Relaxed structures from a DFT study of P at the Σ3 (111)[1-10] symmetric tilt grain boundary in bcc Mo

They can include metastable forms and reference structures, such as a clean host or a free molecule. Learned potentials proposed many of the starting structures, and made any amorphous part.

A bicrystal and its third vector (Mo120P), relaxed in r2SCAN:
121
Lattice="8.9117 0 0.0009 4.4559 7.7178 -0.0011 0.003 -0.0057 28.0189" pbc="T T T"
Mo 3.348 1.931 0.006
Mo 7.799 1.931 0.006
Mo 5.574 5.786 0.006
Mo 10.029 5.789 0.006
Mo 1.12 0.639 1.227
Mo 5.576 0.639 1.226
Mo 3.348 4.498 1.227
Mo 7.805 4.498 1.227
Mo 5.576 3.212 1.934
Mo 10.032 3.21 1.928
Mo 7.802 7.072 1.928
Mo 12.262 7.072 1.928
Mo 3.35 1.926 2.868
Mo 7.803 1.926 2.868
Mo 5.576 5.783 2.868
Mo 10.032 5.784 2.869
Mo 1.12 0.639 3.793
Mo 5.576 0.639 3.795
Mo 3.348 4.498 3.796
Mo 7.804 4.498 3.795
Mo 5.576 3.211 4.689
Mo 10.032 3.214 4.684
Mo 7.806 7.069 4.684
Mo 12.258 7.069 4.684
Mo 3.351 1.927 5.586
Mo 7.802 1.927 5.586
Mo 5.576 5.781 5.586
Mo 10.032 5.784 5.585
Mo 1.12 0.639 6.505
Mo 5.576 0.637 6.519
Mo 3.347 4.499 6.519
Mo 7.806 4.499 6.519
Mo 5.576 3.212 7.43
Mo 10.032 3.22 7.42
Mo 7.811 7.066 7.42
Mo 12.253 7.066 7.42
Mo 3.352 1.928 8.341
Mo 7.8 1.928 8.341
Mo 5.576 5.78 8.341
Mo 10.032 5.784 8.354
Mo 1.12 0.639 9.162
Mo 5.576 0.634 9.26
Mo 3.344 4.501 9.26
Mo 7.809 4.501 9.26
Mo 10.032 3.226 10.143
Mo 7.816 7.064 10.143
Mo 12.248 7.064 10.143
Mo 5.576 3.212 10.156
Mo 3.378 1.942 11.055
Mo 7.775 1.942 11.055
Mo 5.576 5.751 11.055
Mo 10.032 5.784 11.121
Mo 1.12 0.64 11.765
Mo 5.576 0.644 12.044
Mo 3.352 4.496 12.043
Mo 7.8 4.496 12.044
Mo 5.576 3.212 12.775
Mo 10.032 3.22 12.763
Mo 7.811 7.066 12.763
Mo 12.253 7.066 12.763
P 1.122 0.638 14.015
Mo 3.349 1.924 14.015
Mo 7.805 1.924 14.016
Mo 5.577 5.783 14.014
Mo 10.033 5.783 14.015
Mo 5.577 3.209 15.256
Mo 10.033 3.218 15.267
Mo 7.813 7.064 15.268
Mo 12.253 7.064 15.267
Mo 5.577 0.641 15.987
Mo 3.353 4.493 15.987
Mo 7.801 4.493 15.987
Mo 1.121 0.636 16.265
Mo 10.033 5.782 16.91
Mo 3.378 1.94 16.976
Mo 7.776 1.94 16.976
Mo 5.577 5.748 16.975
Mo 5.577 3.209 17.874
Mo 10.033 3.223 17.887
Mo 7.817 7.061 17.887
Mo 12.249 7.061 17.887
Mo 5.577 0.632 18.771
Mo 3.345 4.498 18.771
Mo 7.809 4.498 18.771
Mo 1.121 0.637 18.868
Mo 3.353 1.925 19.689
Mo 7.801 1.925 19.689
Mo 5.577 5.778 19.689
Mo 10.033 5.782 19.676
Mo 5.577 3.209 20.601
Mo 10.033 3.218 20.611
Mo 7.812 7.064 20.611
Mo 12.254 7.064 20.611
Mo 1.121 0.637 21.526
Mo 5.577 0.635 21.512
Mo 3.348 4.496 21.512
Mo 7.806 4.497 21.512
Mo 3.352 1.925 22.445
Mo 7.802 1.925 22.445
Mo 5.577 5.779 22.445
Mo 10.033 5.782 22.446
Mo 5.577 3.209 23.341
Mo 10.033 3.212 23.346
Mo 7.807 7.067 23.346
Mo 12.259 7.067 23.346
Mo 1.121 0.637 24.237
Mo 5.577 0.637 24.235
Mo 3.349 4.496 24.235
Mo 7.805 4.496 24.235
Mo 3.35 1.924 25.162
Mo 7.804 1.924 25.162
Mo 5.577 5.78 25.162
Mo 10.033 5.782 25.161
Mo 5.577 3.209 26.097
Mo 10.033 3.207 26.103
Mo 7.803 7.069 26.103
Mo 12.263 7.069 26.103
Mo 1.121 0.637 26.804
Mo 5.577 0.636 26.804
Mo 3.349 4.496 26.804
Mo 7.805 4.496 26.804

A bicrystal and its third vector (Mo60P), relaxed in r2SCAN:
61
Lattice="4.4559 0 0.0018 0 7.7178 -0.0077 0.011 -0.0277 28.1508" pbc="T T T"
Mo 3.344 1.932 0.005
Mo 1.116 5.787 0.005
Mo 1.127 0.614 1.225
Mo 3.355 4.474 1.226
Mo 1.126 3.187 1.926
Mo 3.354 7.049 1.921
Mo 3.355 1.901 2.869
Mo 1.127 5.757 2.868
Mo 1.127 0.614 3.789
Mo 3.354 4.474 3.791
Mo 1.127 3.187 4.683
Mo 3.355 7.043 4.679
Mo 3.355 1.902 5.583
Mo 1.127 5.757 5.58
Mo 1.127 0.612 6.51
Mo 3.355 4.474 6.519
Mo 1.127 3.194 7.423
Mo 3.355 7.039 7.414
Mo 3.355 1.904 8.33
Mo 1.127 5.755 8.342
Mo 1.127 0.612 9.182
Mo 3.355 4.481 9.268
Mo 3.355 7.035 10.144
Mo 1.127 3.198 10.154
Mo 3.355 1.935 11.036
Mo 1.127 5.727 11.098
Mo 1.127 0.615 11.813
Mo 3.355 4.467 12.076
Mo 1.126 3.203 12.814
Mo 3.355 7.035 12.799
P 1.125 0.631 14.082
Mo 3.354 1.903 14.082
Mo 1.127 5.75 14.08
Mo 1.127 3.206 15.344
Mo 3.355 7.038 15.361
Mo 3.355 4.471 16.087
Mo 1.127 0.619 16.35
Mo 3.355 1.939 17.127
Mo 1.127 5.731 17.062
Mo 1.127 3.202 18.006
Mo 3.355 7.038 18.016
Mo 3.355 4.486 18.895
Mo 1.127 0.617 18.98
Mo 3.355 1.909 19.833
Mo 1.127 5.76 19.818
Mo 1.127 3.2 20.736
Mo 3.355 7.044 20.746
Mo 3.355 4.479 21.643
Mo 1.127 0.617 21.654
Mo 3.354 1.909 22.581
Mo 1.127 5.763 22.579
Mo 1.126 3.194 23.476
Mo 3.354 7.048 23.481
Mo 1.127 0.617 24.374
Mo 3.355 4.478 24.371
Mo 3.354 1.906 25.293
Mo 1.126 5.762 25.292
Mo 1.127 3.188 26.232
Mo 3.355 7.05 26.239
Mo 1.127 0.619 26.938
Mo 3.355 4.476 26.937
